Relaxed structures from a DFT study of these cases:
- an O vacancy with added 2 H near the interface of amorphous Al2O3 on amorphous In3GaZn2O8
- an O vacancy near the interface of amorphous Al2O3 on amorphous In3GaZn2O8

They can include metastable forms and reference structures, such as a clean host or a free molecule. Learned potentials proposed many of the starting structures, and made any amorphous part.

A periodic cell (Al52Ga10H2In30O157Zn20, charge +4), relaxed in HSE06:
271
Lattice="11 0 0 0 11 0 0 0 26.1985" pbc="T T T"
O 7.514 9.466 0.23
O 0.284 10.139 0.185
In 8.246 3.495 0.331
In 2.576 3.751 0.636
O 5.546 7.139 0.555
Zn 3.558 0.372 0.715
Zn 6.841 0.205 0.773
O 9.199 5.167 0.978
Ga 5.721 5.266 1.011
In 3.495 7.481 1.041
O 1.352 7.831 1.136
In 9.364 9.216 1.064
O 5.999 3.208 1.158
In 10.921 6.299 1.234
O 3.849 5.234 1.393
Zn 0.045 2.436 1.504
O 3.282 9.688 1.643
O 9.197 2.268 1.69
O 3.376 2.039 1.812
Zn 1.35 9.81 1.908
O 5.838 0.113 2.446
O 9.373 7.544 2.351
O 0.872 0.777 2.517
O 1.33 3.51 2.498
O 8.803 10.564 2.59
O 6.498 5.677 2.744
Zn 8.429 5.71 2.658
In 5.3 2.126 2.768
O 3.996 7.294 3.101
Ga 2.251 1.805 3.331
Ga 10.325 0.176 3.396
Zn 4.146 5.241 3.381
In 4.31 9.625 3.42
Zn 8.886 2.741 3.499
O 0.518 6.494 3.468
O 0.138 9.462 3.548
O 7.152 2.015 3.883
O 9.448 4.528 3.963
Zn 2.274 7.148 4.011
Ga 10.169 7.763 4.041
O 3.508 0.537 4.148
In 7.266 10.737 4.116
O 4.667 3.552 4.207
In 0.657 4.477 4.252
O 6.079 9.014 4.257
In 6.428 6.991 4.475
O 10.016 1.474 4.614
O 2.658 5.385 4.844
O 2.848 8.801 4.929
O 1.787 2.61 4.973
O 8.539 7.214 4.979
Zn 1.111 9.592 5.223
In 6.368 2.988 5.515
O 6.866 5.072 5.6
O 10.874 8.136 5.831
O 8.664 10.212 5.771
Zn 4.26 0.615 5.892
O 6.255 0.566 5.854
In 3.187 3.843 6.049
In 8.974 5.072 5.96
O 0.104 4.855 6.231
O 5.324 7.113 6.325
In 9.17 1.092 6.488
Zn 1.188 1.592 6.514
O 4.655 2.448 6.628
O 8.167 3.023 6.689
In 3.793 8.317 6.682
O 1.288 10.655 6.768
Zn 0.409 6.591 6.893
In 8.91 8.425 6.859
Zn 5.937 5.535 7.225
O 4.266 10.206 7.431
O 10.647 1.914 7.586
O 9.367 6.462 7.564
In 6.441 10.738 7.708
O 2.244 2.727 7.812
O 1.963 7.774 7.759
O 4.301 4.806 8.041
Ga 0.999 9.471 8.092
O 7.257 8.896 8.162
O 8.151 0.789 8.404
In 4.135 2.71 8.609
O 10.323 9.021 8.689
In 8.075 2.944 8.791
O 6.995 4.831 8.84
O 5.338 1 9.195
In 0.449 2.88 9.173
Zn 8.826 5.686 9.232
In 3.817 10.578 9.535
Zn 2.273 7.174 9.554
O 9.666 3.967 9.704
O 1.888 9.838 9.676
In 5.186 5.302 9.953
In 6.892 8.457 10.146
O 4.759 8.913 10.226
In 8.878 0.241 10.345
Ga 10.308 8.099 10.321
O 1.805 3.862 10.353
O 8.707 7.216 10.445
O 10.649 1.3 10.452
O 4.785 3.363 10.528
O 0.667 6.91 10.607
O 3.422 6.275 10.736
O 3.091 1.292 10.803
O 7.827 2.101 10.757
Zn 0.731 10.791 10.919
Zn 5.946 1.784 11.014
O 6.207 6.675 11.111
O 7.33 10.207 11.142
Ga 3.138 3.079 11.379
O 10.199 9.555 11.518
H 2.672 0.797 11.592
In 1.277 5.286 11.845
In 4.479 7.639 11.901
In 9.252 3.015 11.966
Zn 7.975 6.364 12.146
O 1.794 0.134 12.502
O 7.883 4.534 12.55
O 10.868 3.983 12.596
O 5.359 1.246 12.744
O 2.938 4.169 12.77
Zn 6.171 10.509 12.757
O 5.623 8.73 13.118
O 9.871 1.266 13.238
O 8.465 7.799 13.349
Ga 9.84 9.023 13.307
H 2.452 6.961 13.517
O 3.13 7.656 13.517
Ga 0.655 1.166 13.659
O 0.475 8.327 13.807
In 2.166 9.553 13.818
O 1.01 5.738 13.96
O 5.676 3.879 14.237
Ga 5.919 2.044 14.289
Al 7.529 4.247 14.259
Al 0.102 4.227 14.399
Zn 3.829 4.312 14.414
O 7.719 2.452 14.503
O 1.038 2.683 14.556
In 6.994 8.491 14.666
O 6.655 10.605 14.718
O 9.391 4.587 14.858
O 9.405 9.91 14.876
O 1.017 10.906 14.915
Al 0.6 7.054 15.028
In 9.019 0.991 15.23
O 7.218 5.747 15.323
O 3.017 9.38 15.71
O 3.974 5.844 15.799
O 10.073 7.216 15.897
O 5.26 1.546 15.991
Al 8.908 5.879 15.96
O 5.521 7.688 16.015
Al 3.593 7.69 16.073
O 3.06 3.511 16.213
O 1.894 6.971 16.18
O 0.71 4.425 16.308
Al 6.188 0.056 16.351
Al 1.188 2.636 16.361
Al 5.706 5.85 16.362
Al 9.694 8.951 16.365
Al 1.749 10.503 16.472
O 10.304 2.166 16.598
Al 2.335 5.206 16.574
O 7.988 8.498 16.644
O 7.842 0.366 16.921
O 1.974 1.182 16.979
Al 4.511 2.835 17
O 0.208 9.639 17.078
O 5.638 4.212 17.21
O 5.438 9.835 17.387
Al 9.455 3.376 17.527
O 8.772 5.016 17.479
Al 6.487 8.265 17.547
O 7.79 2.808 17.941
O 3.784 7.78 17.925
O 6.576 6.391 17.976
Al 7.127 4.468 18.162
O 2.522 10.236 18.232
O 2.419 5.317 18.357
Al 4.055 9.446 18.41
Al 7.798 1.158 18.48
O 4.117 2.062 18.513
Al 2.434 1.19 18.776
O 1.308 2.698 18.814
Al 0.765 9.601 18.797
Al 2.647 6.946 18.985
O 6.338 0.54 19.226
O 9.99 3.441 19.228
O 1.264 7.959 19.224
Al 1.22 4.406 19.325
O 6.755 8.532 19.291
O 9.267 0.876 19.421
O 10.12 9.082 19.418
O 0.013 5.666 19.534
O 0.76 0.279 19.569
Al 10.805 1.885 19.6
Al 7.169 6.8 19.718
O 7.43 4.75 19.904
Al 4.97 1.532 20.016
Al 9.376 5 20.042
O 8.893 6.768 20.006
Al 10.618 7.399 19.973
O 4.465 9.37 20.17
Al 9.405 10.358 20.334
O 3.266 0.872 20.439
Al 6.3 9.978 20.367
O 3.412 6.743 20.55
O 5.892 6.4 20.895
O 5.843 2.835 20.966
O 1.905 4.318 20.993
O 7.897 10.227 21.12
O 0.406 1.97 21.304
Al 6.075 4.644 21.337
Al 4.79 7.768 21.303
Al 0.898 0.243 21.506
O 5.477 0.366 21.451
O 1.968 9.829 21.539
Al 3.7 10.443 21.536
Al 2.966 5.54 21.747
O 0.091 7.399 21.683
O 9.764 4.665 21.75
O 10.347 10.479 21.778
O 6.118 8.794 21.975
Al 1.365 3.103 22.171
Al 6.415 1.687 22.278
O 4.36 4.577 22.258
Al 1.635 8.18 22.41
O 3.576 8.343 22.543
Al 0.116 5.769 22.624
O 8.098 2.191 22.669
Al 7.508 9.536 22.693
O 7.139 4.808 22.824
O 1.894 6.366 22.849
Al 8.69 3.909 22.932
O 2.761 2.402 23.012
O 3.896 10.889 23.338
O 0.965 0.47 23.428
O 0.692 4.105 23.384
Al 10.389 10.002 23.447
Al 4.128 3.38 23.532
O 8.947 8.871 23.485
O 7.009 0.041 23.619
O 5.551 2.344 23.699
Al 2.598 0.875 23.902
O 0.696 8.847 23.873
O 10.058 5.931 24.024
O 5 6.5 23.989
Al 8.362 1.319 24.23
Al 6.509 5.752 24.21
Al 4.108 7.945 24.171
Al 5.354 10.807 24.345
Al 9.255 7.381 24.467
O 9.758 0.303 24.561
O 9.255 3.431 24.565
O 7.548 7.08 24.823
O 5.362 9.101 24.793
Al 10.943 4.027 24.963
Al 0.44 0.688 25.317
O 3.985 3.396 25.298
O 2.789 8.08 25.311
O 6.519 4.586 25.543
O 2.25 0.683 25.565
Al 5.654 2.598 25.604
Al 1.016 8.515 25.621
O 7.409 1.763 25.657
O 5.149 0.762 25.825
O 0.349 2.411 25.776
Al 6.522 8.189 25.779
O 10.235 7.835 25.868
O 0.934 4.927 26.168

A periodic cell (Al52Ga10H2In30O157Zn20, charge +4), relaxed in HSE06:
271
Lattice="11 0 0 0 11 0 0 0 26.1985" pbc="T T T"
O 7.511 9.476 0.233
O 0.247 10.085 0.195
In 8.21 3.49 0.398
O 5.527 7.164 0.58
Zn 3.561 0.349 0.711
In 2.587 3.744 0.68
Zn 6.846 0.222 0.758
O 9.16 5.162 1.013
Ga 5.721 5.29 1.024
In 3.471 7.474 1.048
O 1.322 7.795 1.125
In 9.355 9.18 1.053
O 5.997 3.208 1.173
In 10.902 6.26 1.227
O 3.852 5.234 1.413
Zn 0.052 2.377 1.543
O 9.202 2.247 1.709
O 3.275 9.67 1.653
O 3.386 2.011 1.822
Zn 1.345 9.768 1.914
O 9.393 7.528 2.349
O 5.861 0.099 2.444
O 0.886 0.738 2.536
O 1.332 3.49 2.494
O 8.829 10.524 2.612
Zn 8.432 5.697 2.713
In 5.311 2.108 2.786
O 6.493 5.682 2.766
O 3.991 7.296 3.102
Ga 2.274 1.761 3.345
Ga 10.343 0.132 3.432
Zn 4.18 5.238 3.403
In 4.324 9.595 3.423
Zn 8.906 2.711 3.528
O 0.529 6.463 3.476
O 0.172 9.429 3.574
O 7.162 2.002 3.895
O 9.468 4.501 3.988
Zn 2.282 7.13 4.031
Ga 10.194 7.74 4.045
In 7.289 10.726 4.125
O 3.559 0.516 4.16
O 4.692 3.538 4.235
In 0.68 4.449 4.271
O 6.093 9.01 4.284
In 6.454 6.986 4.508
O 10.035 1.446 4.635
O 2.673 5.365 4.842
O 1.808 2.583 4.961
O 8.565 7.189 4.977
O 2.874 8.777 4.955
Zn 1.139 9.567 5.257
In 6.386 2.937 5.559
O 6.892 5.032 5.617
O 10.903 8.107 5.837
O 8.71 10.193 5.778
Zn 4.314 0.579 5.909
O 6.324 0.568 5.892
In 3.227 3.83 6.049
In 8.989 5.047 5.986
O 0.119 4.822 6.264
O 5.336 7.075 6.333
In 9.211 1.063 6.527
Zn 1.238 1.574 6.524
O 4.655 2.399 6.669
O 8.196 2.984 6.729
In 3.829 8.307 6.704
O 1.365 10.632 6.795
Zn 0.429 6.573 6.901
In 8.959 8.419 6.879
Zn 5.944 5.49 7.23
O 4.337 10.189 7.439
O 10.708 1.842 7.625
O 9.393 6.455 7.568
O 2.219 2.861 7.736
O 1.997 7.745 7.791
In 6.519 10.745 7.755
O 4.338 4.763 8.067
Ga 1.063 9.463 8.141
O 7.3 8.878 8.166
O 8.254 0.747 8.481
In 4.074 2.654 8.653
O 10.382 9.014 8.707
In 8.083 2.907 8.832
O 7.043 4.82 8.849
In 0.452 3.053 9.065
O 5.431 1.005 9.21
Zn 8.831 5.731 9.249
Zn 2.284 6.98 9.522
In 3.889 10.601 9.523
O 9.657 4.007 9.704
O 1.944 9.904 9.7
In 5.268 5.278 9.964
In 6.981 8.486 10.164
O 2.921 1.48 10.348
O 1.763 4.057 10.29
O 4.86 8.978 10.257
Ga 10.395 8.178 10.385
In 9.027 0.227 10.46
O 10.689 1.492 10.513
O 8.794 7.251 10.48
O 4.804 3.369 10.568
Zn 1.203 0.402 10.655
O 3.528 6.257 10.708
O 0.726 6.949 10.675
O 7.854 2.076 10.802
Zn 5.965 1.798 11.03
O 6.274 6.702 11.109
O 7.404 10.218 11.202
Ga 3.073 3.135 11.257
O 10.232 9.63 11.558
In 9.281 3.043 11.936
In 1.222 5.302 11.909
In 4.52 7.651 11.858
Zn 8.011 6.385 12.156
H 2.902 0.688 12.438
O 2.038 0.252 12.536
O 7.902 4.553 12.555
O 5.225 1.206 12.713
O 10.859 3.978 12.669
Zn 6.172 10.505 12.722
O 2.857 4.09 12.752
O 9.893 1.266 13.246
O 5.526 8.771 13.17
Ga 9.818 9.064 13.299
O 3.101 7.615 13.431
O 8.439 7.832 13.368
H 2.427 6.919 13.478
Ga 0.639 1.211 13.728
O 0.441 8.306 13.808
In 2.164 9.466 13.787
O 1.003 5.72 14.027
Ga 5.86 2.017 14.25
O 5.632 3.858 14.2
Al 7.489 4.23 14.242
O 7.668 2.427 14.44
Zn 3.781 4.291 14.384
Al 0.079 4.218 14.47
O 1.044 2.696 14.632
In 6.953 8.516 14.661
O 6.642 10.645 14.701
O 1.054 10.855 14.834
O 9.359 4.549 14.915
O 9.401 9.934 14.882
Al 0.576 7.06 15.057
In 8.968 0.999 15.221
O 7.185 5.728 15.313
O 3.013 9.349 15.681
O 3.95 5.84 15.784
O 10.04 7.217 15.903
O 5.223 1.55 15.971
Al 8.866 5.886 15.965
O 5.502 7.682 16.015
Al 3.584 7.676 16.095
O 3.034 3.523 16.23
O 1.875 6.978 16.204
Al 6.159 0.07 16.345
O 0.667 4.427 16.37
Al 5.682 5.847 16.356
Al 9.671 8.958 16.36
Al 1.757 10.478 16.435
Al 1.181 2.643 16.455
O 10.282 2.148 16.6
Al 2.312 5.21 16.586
O 7.961 8.513 16.629
O 7.811 0.382 16.914
O 1.981 1.149 16.937
Al 4.493 2.842 16.992
O 0.21 9.637 17.039
O 5.625 4.212 17.202
O 5.417 9.837 17.372
Al 9.46 3.413 17.486
O 8.755 5.05 17.5
Al 6.468 8.266 17.542
O 7.799 2.833 17.928
O 3.775 7.772 17.937
O 6.552 6.396 17.971
Al 7.11 4.48 18.163
O 2.521 10.226 18.208
O 2.396 5.317 18.365
Al 4.048 9.439 18.415
Al 7.786 1.183 18.469
O 4.112 2.061 18.501
Al 2.437 1.173 18.748
O 1.306 2.697 18.717
Al 0.753 9.61 18.765
Al 2.617 6.946 18.99
O 6.326 0.56 19.209
O 10.038 3.471 19.18
O 1.247 7.98 19.216
Al 1.154 4.406 19.295
O 6.726 8.542 19.284
O 9.257 0.894 19.405
O 10.094 9.103 19.37
O 0.758 0.284 19.53
O 10.987 5.708 19.492
Al 10.8 1.884 19.556
Al 7.142 6.81 19.721
O 7.415 4.767 19.899
Al 4.968 1.557 20.02
Al 9.357 5.022 19.997
O 8.867 6.792 20.002
Al 10.591 7.424 19.952
O 4.446 9.383 20.171
Al 9.386 10.369 20.31
O 3.249 0.892 20.424
Al 6.28 9.997 20.358
O 3.376 6.752 20.558
O 5.865 6.41 20.898
O 5.837 2.854 20.978
O 1.85 4.321 20.974
O 7.881 10.24 21.1
O 0.411 1.972 21.255
Al 4.763 7.778 21.311
O 5.469 0.393 21.433
Al 6.065 4.655 21.355
Al 0.894 0.247 21.483
O 1.968 9.839 21.527
Al 3.694 10.478 21.518
O 9.789 4.639 21.673
Al 2.92 5.538 21.739
O 0.063 7.426 21.662
O 10.34 10.48 21.747
O 6.089 8.819 21.975
Al 1.324 3.111 22.165
Al 6.439 1.703 22.307
O 4.323 4.592 22.262
Al 1.612 8.185 22.397
Al 0.05 5.773 22.579
O 3.541 8.32 22.555
O 8.101 2.296 22.688
Al 7.475 9.585 22.686
O 7.128 4.862 22.839
O 1.824 6.348 22.84
O 2.721 2.427 23.032
Al 8.741 4.069 22.991
O 3.892 10.908 23.313
O 0.951 0.483 23.401
O 0.619 4.092 23.393
Al 10.354 10.011 23.419
Al 4.101 3.396 23.542
O 8.907 8.899 23.472
O 6.982 0.102 23.579
O 5.53 2.373 23.705
O 9.788 5.888 23.831
Al 2.582 0.873 23.889
O 0.668 8.86 23.86
O 4.955 6.499 24.028
Al 8.45 1.478 24.248
Al 6.476 5.774 24.23
Al 4.085 7.958 24.182
Al 5.348 10.836 24.33
Al 9.182 7.385 24.421
O 9.757 0.317 24.548
O 9.276 3.357 24.607
O 7.495 7.114 24.838
O 5.335 9.129 24.798
Al 10.992 3.852 25.002
Al 0.446 0.605 25.316
O 3.962 3.396 25.315
O 2.759 8.068 25.313
O 2.252 0.567 25.541
Al 5.643 2.608 25.605
O 6.507 4.603 25.561
Al 0.986 8.479 25.604
O 7.405 1.782 25.66
O 5.142 0.774 25.822
O 0.395 2.309 25.816
O 10.222 7.762 25.81
Al 6.488 8.22 25.795
O 0.899 4.864 26.161

A periodic cell (Al52Ga10H2In30O157Zn20, charge +3, net moment 1 μB), relaxed in HSE06:
271
Lattice="11 0 0 0 11 0 0 0 26.1985" pbc="T T T"
O 0.31 10.066 0.222
O 7.528 9.48 0.267
In 8.254 3.528 0.374
In 2.586 3.779 0.641
O 5.537 7.189 0.602
Zn 6.873 0.235 0.761
Zn 3.584 0.357 0.761
O 9.267 5.169 1.006
Ga 5.752 5.314 1.02
O 6.001 3.23 1.133
In 3.478 7.483 1.082
In 9.379 9.099 1.07
O 1.325 7.729 1.153
O 3.882 5.236 1.413
In 0.113 6.033 1.393
Zn 0.064 2.48 1.584
O 9.199 2.267 1.702
O 3.281 9.687 1.743
O 3.324 2.054 1.933
Zn 1.345 9.702 1.943
O 1.068 4.015 2.278
O 5.844 0.169 2.433
O 9.482 7.515 2.426
O 0.875 0.83 2.516
O 8.891 10.488 2.612
O 6.56 5.673 2.737
Zn 8.502 5.742 2.682
In 5.376 2.174 2.756
O 3.944 7.289 3.143
Ga 10.38 0.136 3.438
Ga 2.342 1.537 3.449
Zn 4.132 5.197 3.39
Zn 8.905 2.749 3.516
O 0.588 6.54 3.645
In 4.292 9.452 3.557
O 0.296 9.487 3.684
O 7.194 1.997 3.931
O 9.478 4.524 4.015
Ga 10.251 7.787 4.123
O 6.185 8.949 4.112
In 7.282 10.722 4.078
O 4.723 3.525 4.214
O 3.385 0.264 4.325
In 0.67 4.471 4.315
Zn 2.338 7.125 4.26
In 6.484 6.939 4.494
O 10.063 1.484 4.598
O 2.684 5.293 4.816
O 1.786 2.575 4.88
O 8.59 7.184 5.031
O 3.007 8.645 5.287
Zn 1.279 9.524 5.405
In 6.34 2.9 5.582
O 6.914 4.989 5.629
O 8.68 10.222 5.734
O 6.227 0.482 5.843
Zn 4.249 0.483 6.024
In 8.991 5.077 6.014
O 10.88 8.176 5.956
In 3.196 3.835 6.091
O 0.103 4.884 6.319
O 5.414 7.071 6.285
In 9.21 1.111 6.451
Zn 1.283 1.551 6.525
O 4.561 2.343 6.617
O 8.122 2.945 6.778
In 8.886 8.431 6.835
O 1.488 10.631 6.951
Zn 0.415 6.617 7.078
In 3.923 8.132 7.126
Zn 5.951 5.5 7.241
O 10.725 1.783 7.577
O 2.166 2.885 7.718
O 9.365 6.494 7.667
O 4.443 10.188 7.659
In 6.555 10.787 7.743
O 4.226 4.752 7.924
O 1.867 7.755 8
O 7.326 8.913 8.198
Ga 1.08 9.475 8.284
O 8.346 0.65 8.381
In 4.065 2.687 8.65
In 7.739 2.773 8.85
O 6.816 4.868 8.939
O 10.325 9.287 8.895
O 5.878 1.574 8.991
In 0.399 3.021 9.025
O 4.577 7.596 9.144
Zn 8.652 5.601 9.219
O 9.47 3.843 9.648
In 4.063 10.432 9.695
In 4.775 5.496 9.851
In 6.491 8.127 9.92
O 2.082 9.699 9.922
O 3.199 1.278 10.039
Zn 2.356 7.565 9.997
In 9.339 0.096 10.079
O 10.871 1.384 10.446
O 1.757 3.804 10.371
O 8.451 7.225 10.397
Ga 10.108 8.11 10.361
O 4.628 3.481 10.642
O 0.504 6.994 10.661
O 5.777 9.964 10.707
Zn 1.495 0.443 10.778
O 7.954 1.712 10.856
Zn 5.975 1.939 10.978
O 3.17 6.229 11.174
Ga 2.97 2.786 11.393
O 5.945 6.5 11.494
O 9.826 9.576 11.535
In 9.316 2.945 11.77
In 1.303 5.348 11.769
Zn 7.906 6.351 12.117
O 2.075 1.438 12.379
H 5.744 7.922 12.362
O 10.893 3.984 12.463
O 8.062 4.515 12.542
O 5.268 1.359 12.669
Zn 5.671 10.485 12.731
O 3.057 4.086 12.804
In 4.502 5.61 12.893
O 5.646 8.571 13.09
Ga 9.872 9.004 13.313
O 9.954 1.507 13.385
O 8.491 7.75 13.375
Ga 0.758 1.368 13.636
In 2.371 9.37 13.55
H 4.425 7.909 13.691
O 0.547 8.272 13.706
O 5.671 4.159 13.959
O 3.677 7.298 13.954
O 0.988 5.582 14.057
Ga 5.81 2.272 14.152
Al 10.924 4.202 14.191
Al 7.592 4.302 14.228
O 7.59 2.533 14.524
Zn 2.815 3.534 14.508
O 1.259 10.878 14.54
O 6.44 10.541 14.611
In 7.088 8.549 14.683
O 0.976 2.859 14.783
O 9.4 9.95 14.842
O 9.405 4.56 14.969
Al 0.674 7.028 14.965
In 9.001 1.107 15.226
O 7.252 5.737 15.342
O 3.006 9.272 15.573
O 5.16 1.655 15.823
O 10.118 7.248 15.81
Al 8.917 5.958 15.993
Al 3.619 7.581 15.97
O 5.593 7.684 15.977
O 4.003 5.776 16.07
Al 6.08 0.126 16.229
O 1.874 6.898 16.198
Al 1.81 10.46 16.236
Al 9.743 8.967 16.319
O 2.966 3.499 16.372
Al 5.728 5.845 16.418
O 8.049 8.507 16.648
O 10.299 2.104 16.663
Al 1.107 2.602 16.691
Al 2.358 5.235 16.748
O 7.734 0.468 16.789
O 2.002 1.101 16.828
O 0.278 9.677 16.922
Al 4.543 2.876 17.002
O 0.604 4.344 17.011
O 5.751 4.155 17.194
O 5.443 9.886 17.325
Al 9.703 3.568 17.477
O 8.845 5.144 17.535
Al 6.498 8.293 17.51
O 8.002 2.889 17.914
O 3.809 7.792 17.89
O 6.594 6.405 17.974
O 2.576 10.237 18.141
Al 7.226 4.47 18.156
Al 7.857 1.225 18.387
O 4.175 2.001 18.444
Al 4.09 9.439 18.377
O 2.484 5.334 18.489
Al 2.496 1.091 18.701
O 1.37 2.578 18.696
Al 0.806 9.621 18.667
Al 2.68 6.993 18.997
Al 1.048 4.405 19.124
O 6.416 0.601 19.186
O 10.191 3.509 19.224
O 1.292 8.016 19.181
O 6.748 8.57 19.247
O 9.309 0.879 19.348
O 10.122 9.117 19.263
O 0.799 0.231 19.519
O 10.973 5.783 19.451
Al 10.852 1.849 19.551
Al 7.162 6.84 19.713
O 7.468 4.782 19.893
Al 10.62 7.469 19.929
Al 5.028 1.557 19.991
Al 9.381 5.085 20.001
O 8.873 6.855 20.043
O 4.487 9.398 20.15
Al 6.327 10.017 20.331
Al 9.434 10.358 20.268
O 3.307 0.886 20.385
O 3.403 6.805 20.576
O 1.804 4.319 20.89
O 5.889 6.423 20.887
O 5.868 2.868 20.959
O 7.931 10.238 21.073
O 0.443 1.92 21.249
Al 6.085 4.668 21.346
Al 4.789 7.79 21.331
O 5.519 0.405 21.406
Al 0.931 0.207 21.468
O 2.034 9.837 21.537
Al 3.746 10.498 21.5
O 0.104 7.454 21.636
O 9.799 4.665 21.654
Al 2.901 5.513 21.655
O 10.382 10.435 21.724
O 6.128 8.833 21.962
Al 1.339 3.116 22.098
O 4.318 4.595 22.22
Al 6.472 1.72 22.302
Al 1.656 8.176 22.397
Al 0.068 5.784 22.544
O 3.58 8.318 22.588
O 8.131 2.316 22.689
Al 7.52 9.603 22.668
O 7.142 4.876 22.835
O 1.844 6.327 22.801
O 2.722 2.433 23.015
Al 8.775 4.112 22.99
O 0.607 4.073 23.329
O 3.929 10.939 23.298
O 0.974 0.436 23.419
Al 10.414 10.022 23.425
Al 4.104 3.413 23.52
O 8.944 8.925 23.47
O 6.998 0.111 23.568
O 5.547 2.401 23.687
O 9.781 5.904 23.787
Al 2.599 0.877 23.886
O 0.701 8.828 23.864
O 4.972 6.484 24.058
Al 6.511 5.797 24.229
Al 4.098 7.942 24.214
Al 8.5 1.507 24.25
Al 5.37 10.836 24.331
Al 9.209 7.404 24.418
O 9.796 0.333 24.565
O 9.313 3.37 24.599
O 7.512 7.149 24.834
O 5.342 9.134 24.812
Al 0.046 3.854 24.959
O 3.988 3.404 25.303
O 2.774 8.063 25.35
Al 0.483 0.607 25.367
O 2.3 0.612 25.558
O 7.426 1.806 25.645
Al 5.666 2.605 25.581
O 6.576 4.646 25.573
Al 0.976 8.422 25.621
O 5.155 0.783 25.825
O 0.425 2.334 25.841
O 10.225 7.776 25.806
Al 6.503 8.238 25.809
O 1.012 4.937 25.97
